Relaxed structures: C2/c Y2SiO5(11-1) on Immm RbO(011)

1 cell of Y2SiO5(11-1) on 4 of RbO(011), with [1-10] along [100]; the film is strained by +4.2% and −3.6% in the plane and −1.0% along its normal. The learned potential PET-MAD placed the film on the substrate, for up to three pairs of terminations. DFT then relaxed up to 6 Å on each side of the interface, with the rest of the substrate held and the rest of the film rigid, and the same atoms of each slab alone.

The interface (112 O, 32 Rb, 16 Si and 32 Y atoms), relaxed in r2SCAN+rVV10:
192
Lattice="-8.2801 0 0 0 -9.2067 0 0 0 53.76" pbc="T T F"
Rb -4.153 -7.579 7.003
Rb -0.013 -7.579 7.003
Rb -6.223 -2.975 7.003
Rb -2.083 -2.975 7.003
O -4.156 -4.752 7.559
O -0.016 -4.752 7.559
O -6.226 -0.148 7.559
O -2.086 -0.148 7.559
O -6.228 -8.367 8.707
O -2.087 -8.367 8.707
O -4.157 -3.763 8.707
O -0.017 -3.763 8.707
Rb -6.222 -5.559 9.249
Rb -2.082 -5.559 9.249
Rb -4.151 -0.956 9.249
Rb -0.011 -0.956 9.249
Rb -6.21 -8.301 11.57
Rb -2.07 -8.301 11.57
Rb -4.14 -3.698 11.57
Rb 0 -3.698 11.57
O -6.21 -5.503 12.107
O -2.07 -5.503 12.107
O -4.14 -0.9 12.107
O 0 -0.9 12.107
O -4.14 -9.127 13.263
O 0 -9.127 13.263
O -6.21 -4.524 13.263
O -2.07 -4.524 13.263
Rb -4.14 -6.329 13.799
Rb 0 -6.329 13.799
Rb -6.21 -1.726 13.799
Rb -2.07 -1.726 13.799
Rb -4.14 -9.058 16.111
Rb 0 -9.058 16.111
Rb -6.21 -4.454 16.111
Rb -2.07 -4.454 16.111
O -4.14 -6.26 16.648
O 0 -6.26 16.648
O -6.21 -1.656 16.648
O -2.07 -1.656 16.648
O -4.14 -5.28 17.804
O 0 -5.28 17.804
O -6.21 -0.677 17.804
O -2.07 -0.677 17.804
Rb -6.187 -6.986 18.336
Rb -0.039 -2.534 18.348
Rb -2.079 -6.999 18.408
Rb -4.133 -2.544 18.374
Rb -6.355 -0.661 20.453
Rb -2.129 -0.531 20.551
Rb -0.082 -5.135 21.244
O -4.222 -2.338 21.181
O -0.176 -2.432 21.253
O -1.901 -7.167 21.721
Rb -3.743 -4.976 21.71
O -4.313 -1.111 22.019
O -0.067 -1.211 22.103
O -6.129 -6.023 22.46
O -1.853 -6.587 23.073
Rb -6.333 -2.745 23.052
Rb -4.266 -8.091 23.221
Rb -7.843 -8.262 23.43
Rb -2.249 -2.218 23.422
O -5.596 -5.562 23.747
Y -2.131 -6.423 25.22
O -2.832 -4.36 25.166
O -5.652 -0.174 25.176
Y -5.04 -4.786 25.668
O -5.909 -2.78 25.836
O -0.927 -8.197 25.851
O -3.46 -1.682 25.931
Si -5.043 -1.428 26.041
O -4.048 -6.801 26.239
O -6.967 -5.846 26.677
Y -5.948 -7.903 26.788
Y -2.164 -3.158 26.932
O -1.397 -5.66 27.209
O -0.838 -1.378 27.17
Si -0.983 -8.966 27.271
O -5.353 -0.876 27.592
Si -8.137 -5.329 27.694
O -4.013 -4.379 27.703
O -8.242 -3.727 27.893
O -7.816 -8.65 28.085
O -2.292 -8.563 28.172
Y -3.146 -6.477 28.511
Y -7.266 -1.798 28.507
O -5.065 -7.568 28.815
O -7.944 -5.963 29.181
Si -4.242 -3.734 29.186
O -3.223 -2.429 29.206
Y -4.076 -0.32 29.378
O -5.776 -3.401 29.482
Y -6.979 -7.763 30.037
O -3.477 -4.825 30.117
O -6.106 -0.586 30.267
O -0.018 -2.303 30.452
O -2.624 -7.267 30.619
Y -7.456 -4.37 30.675
O -0.364 -8.648 31.325
Y -2.074 -2.609 31.282
O -6.296 -6.12 31.433
O -2.86 -0.528 31.355
Si -1.94 -8.406 31.56
O -1.066 -4.532 31.884
Y -7.186 -1.075 32.148
Y -2.977 -5.645 32.188
O -3.892 -3.557 32.427
O -6.643 -3.435 32.616
O -6.17 -8.343 32.776
Si -6.275 -6.732 32.941
O -2.274 -7.835 33.069
O -0.893 -1.989 33.16
Si -5.172 -3.09 33.289
O -5.272 -1.479 33.451
O -4.803 -6.385 33.616
O -7.556 -6.268 33.803
Y -0.188 -4.178 34.041
Y -4.259 -8.745 34.084
O -2.098 -5.292 34.344
Si -1.226 -1.418 34.67
O -5.15 -3.701 34.798
Y -1.091 -7.215 34.949
O -2.8 -1.172 34.907
O -0.304 -0.09 34.873
Y -3.989 -5.451 35.554
O -0.543 -2.558 35.611
O -3.146 -7.517 35.778
O -5.325 -0.003 35.987
O -7.931 -4.966 36.154
Y -4.483 -2.069 36.211
Y -7.381 -0.308 36.817
O -8.167 -7.434 36.89
O -5.671 -6.347 36.861
O -3.323 -3.82 36.968
Si -7.247 -6.106 37.095
O -6.373 -2.231 37.419
Y -4.213 -7.981 37.683
Y -0.004 -3.345 37.723
O -0.919 -1.256 37.962
O -3.67 -1.134 38.151
O -3.197 -6.042 38.311
Si -3.302 -4.431 38.476
O -7.581 -5.535 38.604
O -6.201 -8.895 38.696
Si -2.199 -0.789 38.825
O -2.299 -8.384 38.986
O -1.83 -4.084 39.151
O -4.583 -3.967 39.338
Y -1.286 -6.445 39.619
Y -5.495 -1.877 39.577
O -7.405 -2.991 39.879
Si -6.533 -8.324 40.206
O -2.177 -1.4 40.333
O -8.107 -8.078 40.442
O -5.611 -6.996 40.408
Y -6.398 -4.914 40.484
Y -1.016 -3.15 41.089
O -5.85 -0.257 41.146
O -0.173 -5.216 41.314
O -2.356 -6.937 41.496
O -4.965 -2.708 41.623
Y -1.473 -8.96 41.749
Y -4.376 -7.243 42.361
O -5.181 -5.155 42.431
O -2.669 -4.053 42.385
Si -4.246 -3.833 42.545
O -0.507 -1.546 42.624
O -3.37 -9.205 42.954
Y -5.277 -1.071 43.198
Y -1.189 -5.678 43.343
O -6.131 -8.228 43.673
O -0.629 -8.041 43.709
O -0.087 -3.765 43.856
O -4.612 -3.203 44.026
O -3.159 -6.705 44.142
Si -0.302 -2.182 44.107
Si -7.46 -7.754 44.52
O -7.504 -6.132 44.598
O -7.053 -1.792 44.632
Y -2.464 -8.843 45.042
Y -6.421 -4.272 45.093
O -1.511 -1.778 45.134
O -4.258 -0.873 45.498
O -2.142 -4.845 45.575
Si -3.243 -6.061 45.675
O -7.547 -8.497 45.948
O -4.628 -5.259 45.905
Y -3.494 -3.073 45.871
Y -6.151 -0.901 46.425
O -2.911 -7.357 46.563
O -5.628 -2.935 46.739

The strained slab of C2/c Y2SiO5(11-1) alone (80 O, 16 Si and 32 Y atoms), relaxed in r2SCAN+rVV10:
128
Lattice="-8.2801 0 0 0 -9.2067 0 0 0 35.84" pbc="T T F"
O -2.856 -4.615 7.083
O -5.581 -0.183 7.239
Y -2.339 -6.653 7.378
O -0.923 -8.233 7.856
Y -4.985 -4.465 7.921
O -3.852 -2.277 7.894
Si -5.24 -1.48 8.124
O -6.333 -2.701 8.227
O -4.233 -6.674 8.303
O -6.979 -5.76 8.668
Y -2.068 -3.266 8.727
Y -6.024 -7.902 8.765
O -1.437 -5.738 9.174
O -0.98 -1.405 9.195
Si -1.02 -8.99 9.279
Si -8.184 -5.356 9.698
O -5.328 -0.831 9.655
O -3.888 -4.35 9.775
O -0.112 -3.771 9.954
O -7.858 -8.711 10.1
O -2.354 -8.514 10.117
Y -7.292 -1.856 10.464
Y -3.2 -6.468 10.604
O -5.111 -7.542 10.844
O -7.973 -5.998 11.177
Si -4.235 -3.706 11.253
O -3.293 -2.385 11.348
O -5.809 -3.474 11.427
Y -4.109 -0.298 11.44
Y -7.006 -7.787 12.056
O -3.511 -4.83 12.176
O -6.126 -0.603 12.296
O -0.028 -2.32 12.486
O -2.635 -7.284 12.653
Y -7.466 -4.387 12.71
Y -2.084 -2.625 13.316
O -0.374 -8.665 13.36
O -2.87 -0.545 13.389
O -6.306 -6.137 13.467
Si -1.95 -8.423 13.594
O -1.076 -4.548 13.918
Y -2.987 -5.662 14.223
Y -7.197 -1.092 14.182
O -3.902 -3.573 14.461
O -6.654 -3.452 14.65
O -6.181 -8.36 14.811
Si -6.285 -6.749 14.976
O -2.284 -7.852 15.103
O -0.904 -2.006 15.195
Si -5.182 -3.107 15.324
O -5.282 -1.495 15.485
O -4.814 -6.402 15.65
O -7.566 -6.285 15.837
Y -4.269 -8.762 16.118
Y -0.198 -4.194 16.076
O -2.109 -5.309 16.378
Si -1.236 -1.435 16.705
O -5.16 -3.717 16.832
O -2.811 -1.188 16.941
O -0.314 -0.106 16.907
Y -1.101 -7.231 16.983
Y -4 -5.468 17.588
O -0.553 -2.575 17.645
O -3.156 -7.534 17.813
O -5.335 -0.019 18.021
O -7.942 -4.983 18.188
Y -4.493 -2.086 18.245
O -8.177 -7.451 18.924
O -5.681 -6.364 18.895
Y -7.391 -0.325 18.851
O -3.333 -3.837 19.002
Si -7.257 -6.122 19.13
O -6.383 -2.248 19.453
Y -4.224 -7.998 19.718
Y -0.015 -3.361 19.758
O -0.929 -1.273 19.997
O -3.681 -1.151 20.185
O -3.208 -6.059 20.346
Si -3.312 -4.448 20.511
O -7.592 -5.551 20.639
O -6.211 -8.912 20.73
Si -2.209 -0.806 20.859
O -2.309 -8.401 21.021
O -1.841 -4.101 21.186
O -4.593 -3.984 21.372
Y -5.505 -1.894 21.611
Y -1.297 -6.461 21.653
O -7.416 -3.008 21.914
Si -6.543 -8.341 22.24
O -5.621 -7.012 22.443
O -2.188 -1.417 22.367
O -8.118 -8.094 22.477
Y -6.409 -4.931 22.519
Y -1.027 -3.167 23.123
O -5.86 -0.274 23.181
O -0.183 -5.233 23.348
O -2.366 -6.954 23.53
O -4.975 -2.725 23.657
Y -1.483 -8.977 23.784
Y -4.386 -7.26 24.396
O -2.679 -4.07 24.419
O -5.191 -5.172 24.466
Si -4.256 -3.85 24.58
O -0.517 -1.563 24.658
O -3.38 -0.015 24.988
Y -5.288 -1.087 25.232
Y -1.2 -5.694 25.378
O -6.141 -8.245 25.707
O -0.639 -8.058 25.744
O -0.097 -3.782 25.89
O -4.622 -3.22 26.061
Si -0.312 -2.199 26.142
O -3.169 -6.722 26.176
Si -7.471 -7.77 26.554
O -7.514 -6.149 26.633
O -7.063 -1.809 26.666
Y -2.474 -8.86 27.077
Y -6.431 -4.289 27.127
O -1.521 -1.794 27.169
O -4.268 -0.89 27.533
O -2.152 -4.862 27.609
Si -3.253 -6.077 27.71
O -4.638 -5.275 27.94
Y -3.504 -3.09 27.906
O -7.558 -8.514 27.983
Y -6.161 -0.918 28.46
O -2.921 -7.373 28.598
O -5.639 -2.951 28.773
